Relaxed structures: amorphous Si29As20Se51

A learned potential made each cell by melting and quenching, and DFT then relaxed it at 0 K.

A cell of the glass, with its volume free (20 As, 51 Se and 29 Si atoms), relaxed in r2SCAN+rVV10:
100
Lattice="14.253 0 0 0 14.253 0 0 0 14.253" pbc="T T T"
Se 1.049 6.867 0.419
Si 3.584 13.685 0.562
Se 4.997 1.237 0.736
Se 10.67 11.98 0.822
Si 6.122 11.498 1.037
Se 1.589 0.401 1.064
Si 2.986 2.205 1.095
Se 12.008 7.914 1.07
Si 8.71 12.97 1.306
As 6.422 6.719 1.364
Se 9.075 0.955 1.781
Si 11.388 1.165 1.953
Se 4.105 12.016 2.024
As 8.657 6.007 2.087
Si 14.027 7.666 2.107
Se 12.057 3.25 2.641
Se 7.713 11.401 2.685
Se 2.531 3.332 3.043
As 5.723 8.401 3.048
Se 0.597 9.592 2.998
As 5.922 3.728 3.352
Se 9.348 7.854 3.437
As 3.845 6.924 3.627
Se 12.314 14.213 3.698
Se 14.137 6.242 3.895
As 8.238 4.471 3.961
Se 6.055 14.193 4.149
Se 2.186 13.773 4.37
Si 12.635 2.08 4.552
Si 2.248 1.763 4.744
Si 0.706 8.172 4.791
As 7.443 8.177 4.8
Si 5.93 2.033 5.055
As 4.895 5.2 5.076
As 9.421 1.304 5.341
Si 4.208 13.854 5.473
Se 2.868 8.063 5.56
As 7.206 5.903 5.685
Se 0.293 2.493 5.759
Se 13.345 9.114 6.187
Se 11.225 2.646 6.267
As 3.972 1.779 6.446
Se 8.396 12.108 6.449
Se 4.389 11.803 6.532
Se 7.62 2.287 6.636
Se 11.931 12.8 6.833
Si 9.894 13.814 6.936
Se 10.581 6.842 7.351
Se 0.138 5.828 7.634
Si 12.783 7.432 7.633
Se 6.056 8.408 7.889
Se 4.118 5.409 8.525
Si 7.677 12.108 8.582
Si 4.4 12.665 8.679
As 2.288 13.726 8.717
As 11.552 11.472 8.841
Se 2.541 8.781 8.862
Se 9.717 0.465 9.043
Se 6.29 13.915 8.984
Se 1.603 3.065 9.189
Se 7.909 5.048 9.285
Si 10.118 5.72 9.319
Si 0.98 7.222 9.278
Si 4.447 7.548 9.259
Si 6.546 10.15 9.312
Se 13.409 8.603 9.638
Se 11.534 4.001 9.808
As 9.57 12.552 10.022
As 1.078 11.873 10.099
As 13.086 13.005 10.11
Se 4.593 10.927 10.193
Si 2.427 1.222 10.283
Si 2.854 4.626 10.268
Se 8.071 9.35 10.814
Se 4.523 1.602 11.132
Se 1.437 6.161 11.212
Se 10.478 7.03 11.185
Se 4.783 7.589 11.524
Si 7.68 5.295 11.586
Se 0.864 0.975 11.916
Si 11.084 4.926 11.865
Si 7.061 7.572 11.918
Si 4.031 3.613 12.032
Si 13.315 8.858 12.134
Se 11.399 10.099 12.157
Si 1.421 13.017 12.173
Si 12.568 12.096 12.258
As 1.062 9.883 12.497
Se 3.633 12.733 12.739
Se 9.211 4.097 12.85
Se 6.008 4.334 12.889
As 10.876 13.524 13.233
Se 12.843 4.771 13.265
Si 13.268 7 13.618
As 0.127 11.805 13.738
Se 2.576 3.862 13.812
Se 7.144 13.012 13.894
Se 5.473 9.728 14.034
As 7.478 8.416 14.136
Se 12.388 0.923 14.178

A cell of the glass, with its volume free (20 As, 51 Se and 29 Si atoms), relaxed in r2SCAN+rVV10:
100
Lattice="14.3463 0 0 0 14.3463 0 0 0 14.3463" pbc="T T T"
Se 2.571 7.452 0.219
Se 10.938 13.946 0.291
Si 8.679 14.054 0.272
Si 9.086 10.49 0.489
Si 2.44 0.766 0.583
Se 2.009 3.037 0.632
Se 0.539 13.809 0.571
Se 5.558 5.715 1.049
Se 7.903 8.577 0.96
Se 3.755 11.102 1.164
Se 8.15 1.708 1.272
Se 7.805 12.22 1.366
Se 10.969 10.01 1.745
Se 0.605 9.566 2.043
Se 4.056 0.244 2.187
Se 0.089 5.198 2.565
Si 9.322 8.751 2.746
Si 1.539 3.431 2.828
Si 2.571 10.271 2.96
Si 8.27 1.373 3.507
Se 0.947 1.42 3.794
Se 3.51 3.773 3.884
Se 13.849 8.694 3.942
Si 3.248 1.494 3.952
Se 10.023 6.949 3.954
Se 3.904 8.798 4.104
Se 6.638 2.817 4.238
As 7.303 13.65 4.247
Si 0.164 6.554 4.43
Se 8.186 9.834 4.427
Se 10.203 1.865 4.594
Se 2.209 11.819 4.589
As 10.938 11.874 4.705
Se 12.719 13.4 5.03
Si 6.267 1.016 5.578
Se 2.032 6.376 5.707
Si 9.078 8.158 5.705
Si 3.689 10.448 5.669
Se 8.966 12.913 5.936
Se 4.035 0.708 5.985
Se 12.914 6.123 6.01
Se 5.679 11.447 6.149
As 12.037 10.371 6.382
Si 9.565 0.762 6.486
Se 0.406 2.978 6.875
Se 7.426 7.102 6.905
Si 0.478 5.26 6.965
Si 12.799 13.631 7.337
Se 10.402 8.912 7.385
Se 7.497 1.127 7.517
Se 3.133 9.841 7.816
Se 11.228 0.979 7.957
Se 0.462 14.082 8.028
Si 4.902 11.236 8.273
As 8.421 4.179 8.414
As 11.918 11.708 8.472
As 8.847 6.565 8.829
Si 0.739 3.273 9.102
Se 0.879 5.595 9.158
As 6.093 3.909 9.286
As 14.255 11.345 9.343
Se 4.385 13.205 9.318
Se 2.671 2.223 9.64
Se 6.582 10.509 9.637
As 5.307 6.204 9.818
As 13.748 8.984 10.156
Se 13.32 2.452 10.264
As 9.419 2.855 10.356
Se 8.081 13.927 10.495
Se 11.612 6.107 10.598
Si 6.214 12.572 10.555
As 7.382 7.2 10.704
As 1.659 8.55 11.025
Se 11.782 13.743 11.118
Si 7.305 3.517 11.287
Si 13.768 12.553 11.418
Si 10.068 4.74 11.636
Se 10.327 9.155 11.585
Se 4.276 5.32 11.842
As 2.399 2.575 11.989
Si 12.549 9.327 12.176
As 14.293 2.046 12.415
As 7.965 5.547 12.424
Se 2.123 10.558 12.36
Se 0.505 5.145 12.547
As 9.26 11.07 12.543
Si 7.347 0.01 12.628
Si 12.653 5.796 12.633
Si 0.77 14.144 12.595
As 3.106 0.281 12.672
Se 6.266 2.05 12.775
Se 5.864 12.586 12.798
Si 0.839 7.361 12.941
Se 5.359 8.779 12.894
Si 11.19 12.448 12.908
As 13.167 11.26 13.343
Se 11.277 4.23 13.549
Si 4.752 6.648 13.667
As 13.055 7.77 13.894
Si 3.453 9.528 13.875

A cell of the glass, with its volume free (20 As, 51 Se and 29 Si atoms), relaxed in r2SCAN+rVV10:
100
Lattice="14.2632 0 0 0 14.2632 0 0 0 14.2632" pbc="T T T"
Se 4.563 11.754 0.078
Si 2.199 4.276 0.152
Se 1.192 9.805 0.151
Se 11.051 5.074 0.346
Se 1.553 13.858 0.341
Se 8.242 7.153 0.536
Si 13.632 13.337 0.866
Si 8.882 5.003 1.036
Si 2.895 10.794 1.315
Se 12.412 0.906 1.493
As 1.844 7.83 1.476
Se 5.406 0.21 1.592
As 5.366 5.819 1.621
Se 10.275 12.238 1.686
Si 4.057 2.001 1.781
As 7.893 12.246 1.894
Si 14.199 2.215 2.003
Si 1.951 0.955 2.163
Se 2.098 4.798 2.45
As 7.641 0.327 2.536
As 3.682 9.014 2.699
Se 13.58 11.979 2.716
Si 4.282 4.101 2.804
Si 1.574 11.745 3.017
As 0.212 8.618 3.22
Se 8.777 4.496 3.259
Si 6.758 5.542 3.565
Se 13.523 3.561 3.735
Se 10.372 1.353 4.184
Se 1.971 13.808 4.173
Se 10.978 8.247 4.3
Se 5.405 11.821 4.253
As 2.026 9.855 4.413
As 7.147 7.678 4.528
Si 6.761 13.697 4.522
Se 5.295 4.261 4.823
Se 0.079 6.83 4.887
Si 12.212 2.34 5.173
As 9.716 10.019 5.37
Si 4.009 13.225 5.381
Se 5.195 0.816 5.663
Si 12.703 8.11 5.791
Se 8.427 12.999 5.947
As 13.6 10.32 6.004
As 13.144 0.444 6.216
Si 9.511 0.729 6.199
As 8.826 6.745 6.153
Se 11.493 11.413 6.306
Se 3.711 7.31 6.545
Se 11.63 4.003 6.618
Si 5.998 7.568 6.621
Se 8.092 2.383 6.899
Se 3.254 12.08 7.209
As 9.005 8.855 7.477
Se 6.661 9.573 7.484
As 2.37 1.546 7.663
Se 7.094 5.868 7.671
As 11.239 0.289 7.778
Se 11.987 7.284 7.802
Se 0.479 9.793 8.083
Si 0.099 1.068 8.151
Si 11.458 2.579 8.434
Se 1.351 5.042 8.437
Si 3.42 6.013 8.419
Se 4.666 4.126 8.696
Si 2.423 13.645 8.731
Se 6.419 13.443 8.769
Se 0.192 13.253 9.122
Si 13.04 8.81 9.171
As 7.967 2.124 9.304
As 2.552 3.219 9.518
As 8.657 13.996 9.466
Se 13.419 2.554 9.627
Se 9.959 3.346 9.964
Se 3.721 7.667 10.005
Se 11.53 10.233 10.175
Si 5.506 12.952 10.787
Se 13.754 7.685 11.016
As 3.177 13.435 11.01
Se 5.943 10.736 11.067
Se 9.986 7.031 11.427
Se 2.295 11.193 11.397
Si 11.719 8.514 11.674
Si 8.491 13.752 11.861
Se 5.824 5.366 12.011
Si 3.976 6.695 12.045
Se 6.355 0.033 12.432
Se 9.139 11.613 12.395
Si 4.198 10.468 12.489
Se 1.949 5.806 12.715
Se 10.023 0.66 13.059
Se 12.79 12.387 13.239
Se 4.534 8.417 13.455
Si 10.24 7.022 13.688
As 3.939 2.799 13.813
Si 10.557 12.777 13.761
Se 11.626 8.831 13.942
Se 7.804 3.325 14.111
Si 5.77 4.35 14.06
Se 0.167 3.263 14.211

A cell of the glass, with its volume free (20 As, 51 Se and 29 Si atoms), relaxed in r2SCAN+rVV10:
100
Lattice="14.2382 0 0 0 14.2382 0 0 0 14.2382" pbc="T T T"
As 5.359 2.849 0.018
Se 1.941 12.572 0.235
Se 7.727 8.02 0.334
Se 2.281 4.128 0.552
Se 9.533 13.235 0.576
Si 11.769 9.616 0.97
Se 4.354 6.986 1.082
As 12.865 11.782 1.314
Si 3.261 11.139 1.409
Se 10.172 5.304 1.543
Se 12.972 7.797 1.689
As 1.71 9.347 1.691
As 8.191 2.333 1.924
Se 11.841 1.924 2.058
Se 7.209 11.192 2.156
Si 10.7 12.126 2.255
Si 8.133 13.256 2.395
Se 10.089 9.914 2.451
Se 6.56 0.628 2.574
Si 11.5 4.024 2.901
Se 6.817 4.129 2.883
Si 14.169 10.516 2.922
Se 4.02 12.388 3.201
Se 13.609 4.878 3.338
Si 8.774 5.138 3.368
Se 5.065 8.839 3.819
As 12.822 8.773 3.909
Si 5.727 11.013 3.85
Se 9.775 13.276 4.025
Se 3.131 2.176 4.139
Se 8.685 7.308 4.058
Se 1.065 11.672 4.566
Se 10.114 3.754 4.666
As 0.845 2.255 5.061
As 0.597 7.834 5.116
Si 6.735 7.922 5.138
Si 13.797 5.66 5.509
Se 5.489 6.148 5.799
Se 6.426 11.612 5.915
Si 3.636 1.674 6.305
Se 12.327 12.501 6.259
As 1.332 4.35 6.368
Se 9.738 9.945 6.506
Si 14.229 11.298 6.513
Se 5.57 0.486 6.605
As 1.588 0.599 6.738
Si 7.447 9.652 6.659
Se 12.019 5.85 6.904
Se 7.84 3.383 6.972
Se 13.792 8.992 7.087
Se 11.892 1.969 7.228
Si 6.972 5.431 7.401
Se 4.087 3.456 7.705
Se 8.739 6.809 7.668
Se 9.162 13.662 7.711
Si 6.06 2.313 7.884
Se 1.599 11.669 8.077
Si 12.461 3.991 8.174
Si 11.047 12.45 8.207
As 0.605 4.005 8.683
Si 0.853 1.566 8.756
Si 1.192 9.523 8.823
As 10.504 10.185 8.797
Se 2.96 8.123 8.933
As 6.57 9.632 8.894
Si 12.86 1.134 9.174
Se 5.939 5.764 9.413
Si 7.462 7.493 9.526
Si 8.397 10.858 9.829
Se 12.277 13.282 9.942
Se 6.649 1.928 10.034
Se 11.066 4.287 9.969
As 8.441 13.246 10
As 5.981 13.85 9.981
Se 1.849 0.492 10.518
Se 0.048 9.572 10.742
Si 12.33 2.638 10.972
Se 9.161 7.242 11.057
Si 3.207 8.238 11.302
As 3.247 2.272 11.457
As 5.439 7.859 11.667
As 14.046 4.181 11.756
As 2.215 10.37 11.768
Se 8.183 10.775 12.118
Se 1.912 6.659 12.354
Se 5.865 13.597 12.363
Se 5.213 4.59 12.548
Se 11.178 1.565 12.632
Si 8.928 8.741 12.769
Si 1.474 2.928 12.982
Se 11.23 8.885 13.098
As 4.172 0.845 13.255
Si 3.529 5.673 13.639
Se 7.677 2.465 13.83
Se 12.836 4.661 13.783
Si 5.525 8.357 13.891
As 0.846 10.49 13.853
Se 4.732 10.538 13.955
Se 0.368 1.267 14.099
Si 12.625 2.433 14.204

A cell of the glass, with its volume free (20 As, 51 Se and 29 Si atoms), relaxed in r2SCAN+rVV10:
100
Lattice="14.3399 0 0 0 14.3399 0 0 0 14.3399" pbc="T T T"
As 13.663 6.548 0.19
As 4.437 7.394 0.214
Se 6.796 8.088 0.176
Se 9.225 12.497 0.69
Se 2.006 12.515 0.999
Se 5.655 12.725 1.028
Se 13.153 3.049 1.187
Se 10.636 8.771 1.574
Se 1.334 8.934 1.607
Si 8.822 0.193 1.698
Si 12.561 5.216 1.78
As 3.746 9.251 1.799
Se 10.295 5.088 1.895
Se 4.689 5.855 2.047
Se 12.931 11.555 2.119
Si 0.821 11.071 2.27
Si 3.894 12.895 2.316
As 1.407 1.36 2.457
Se 10.516 1.133 2.909
Si 10.789 7.019 3.043
As 7.107 0.169 3.345
As 3.646 0.741 3.283
Se 9.402 11.071 3.432
Si 4.031 7.534 3.518
As 1.361 3.664 3.575
As 6.327 10.838 3.555
Se 12.936 6.438 3.68
Se 7.971 3.818 4.218
Se 4.093 11.493 4.172
Si 8.739 1.623 4.292
Si 13.22 11.828 4.389
Se 1.076 11.24 4.538
Si 0.563 0.77 4.618
Se 2.02 7.191 4.564
As 3.56 3.802 4.734
Se 9.345 7.382 4.733
Si 7.642 12.546 4.664
As 5.88 7.297 5.092
Si 8.926 9.617 5.089
Se 12.927 13.974 5.093
As 14.129 2.873 5.338
As 2.731 0.088 5.5
As 6.575 9.632 5.739
Se 12.38 10.221 5.784
Si 2.902 5.674 6.054
Si 9.027 3.823 6.214
As 9.433 12.764 6.359
Se 5.986 13.333 6.407
Se 9.396 1.593 6.488
As 3.494 2.196 6.589
Se 11.091 4.811 6.572
As 10.217 10.506 6.905
Se 4.627 6.728 7.114
Si 1.31 2.89 7.152
Se 0.656 12.515 7.64
Se 1.423 5.146 7.749
Se 7.79 4.95 7.778
Si 7.6 12.881 7.864
Si 9.914 5.418 8.398
As 2.072 9.356 8.459
Se 4.258 10.379 8.585
Se 0.29 1.647 8.885
Se 7.429 10.804 8.945
Se 3.745 14.192 8.932
Se 10.168 7.572 9.173
Si 1.454 14.007 9.173
Si 0.77 11.09 9.412
Se 13.129 9.876 9.562
Si 7.747 0.121 9.663
Se 9.925 0.703 9.786
Se 6.527 2.038 9.796
As 10.708 12.745 10.075
Se 10.591 4.232 10.261
As 2.53 7.846 10.394
Si 4.424 1.389 10.478
Si 4.517 9.178 10.496
Se 3.28 3.358 10.564
Se 6.299 7.739 10.673
Si 8.612 11.557 10.703
Si 10.978 6.357 10.908
Se 13.34 6.482 10.91
Se 1.081 12.682 11.056
Si 13.694 8.793 11.488
Se 7.377 13.26 11.743
Se 1.457 9.002 12.243
Se 8.865 9.979 12.306
Se 4.883 10.481 12.359
Se 11.255 13.206 12.358
Si 2.666 2.372 12.533
Si 6.701 9.088 12.484
Se 4.196 0.693 12.666
Se 0.537 1.497 12.668
As 12.972 4.85 12.937
Se 10.068 6.671 12.957
Se 12.338 9.709 13.044
Si 9.219 13.821 13.22
Si 0.327 3.434 13.808
Se 8.629 1.478 14.076
Se 2.5 3.998 14.162
Si 11.69 7.816 14.152

A cell of the glass, with its volume free (20 As, 51 Se and 29 Si atoms), relaxed in r2SCAN+rVV10:
100
Lattice="14.2755 0 0 0 14.2755 0 0 0 14.2755" pbc="T T T"
Se 5.92 9.949 0.279
Si 0.041 11.172 0.436
Si 2.877 5.373 0.628
Se 9.32 8.362 0.791
Se 8.332 12.272 0.837
As 4.679 14.227 0.927
Se 8.427 1.362 0.951
Se 11.577 5.646 1.037
As 12.459 9.778 0.964
As 0.621 6.101 1.198
Si 1.676 8.228 1.273
Si 7.939 10.112 1.33
As 10.668 12.848 1.317
Se 3.779 7.343 1.395
Se 3.53 3.628 1.703
Se 14.134 0.47 2.065
Si 0.62 12.537 2.312
Se 6.923 6.024 2.409
Se 4.111 10.839 2.678
Si 8.436 7.676 2.802
As 13.063 5.926 2.941
As 3.629 0.519 3.146
Se 0.848 9.265 3.159
Si 2.763 12.588 3.368
Se 12.945 3.59 3.515
Se 7.638 9.674 3.557
As 6.172 2.695 3.695
As 5.961 0.248 4.034
Se 13.374 12.005 4.008
Si 13.131 14.248 4.053
Se 8.525 3.116 4.194
Si 7.885 5.271 4.349
Si 2.81 9.859 4.278
Se 9.085 13.995 4.331
Se 9.684 6.703 4.47
Se 2.165 3.781 4.781
Se 11.191 0.732 4.967
Se 3.608 7.979 5.283
Si 0.005 3.304 5.37
Se 2.453 11.769 5.512
As 1.377 6.981 5.613
Se 14.117 1.078 5.92
Si 5.626 3.417 5.952
Se 6.438 5.548 6.149
Si 5.596 0.344 6.405
Se 0.038 8.817 6.494
Si 8.803 13.111 6.459
Si 3.37 2.968 6.592
Se 9.948 11.134 6.551
Se 3.336 0.666 6.862
As 6.492 12.497 6.999
Se 13.577 4.634 7.119
As 12.167 11.861 7.232
Se 6.757 2.029 7.378
Si 1.313 5.683 7.695
Se 9.602 0.328 8.004
Se 3.063 10.025 8.207
Se 6.708 9.392 8.311
Si 1.021 9.055 8.541
As 2.895 4.146 8.623
Si 11.263 13.334 8.9
As 12.008 10.16 9.043
Se 4.565 6.73 9.345
Si 4.725 8.973 9.362
Se 6.749 12.958 9.362
Se 0.896 7.001 9.542
Se 14.274 10.637 9.811
As 1.217 2.812 9.944
Se 10.305 3.178 9.911
Se 12.635 0.565 9.983
Se 8.622 6.381 10.047
Si 6.721 10.8 10.122
Se 6.235 3.87 10.324
Se 10.723 11.694 10.4
Si 6.397 6.124 10.575
Se 2.969 1.336 10.712
Si 8.48 4.222 10.814
Si 10.986 1.47 11.35
As 4.717 10.259 11.316
Se 8.299 10.012 11.612
Se 13.259 5.075 11.95
Si 1.077 4.084 12.039
As 9.303 14.219 11.954
Se 6.013 0.721 12.267
Si 6.393 9.105 12.503
Se 2.765 5.568 12.592
Se 6.192 6.843 12.755
Si 2.81 1.397 13.002
Si 7.926 1.606 12.997
Se 8.501 3.845 13.053
As 13.21 8.655 13.127
Se 13.39 12.471 13.06
Se 11.822 1.919 13.453
As 1.295 9.452 13.545
Se 0.871 2.442 13.584
As 11.308 11.382 13.727
Si 13.236 6.363 13.852
Se 2.72 13.547 13.877
As 4.812 2.186 14.024
Si 10.218 0.401 14.104
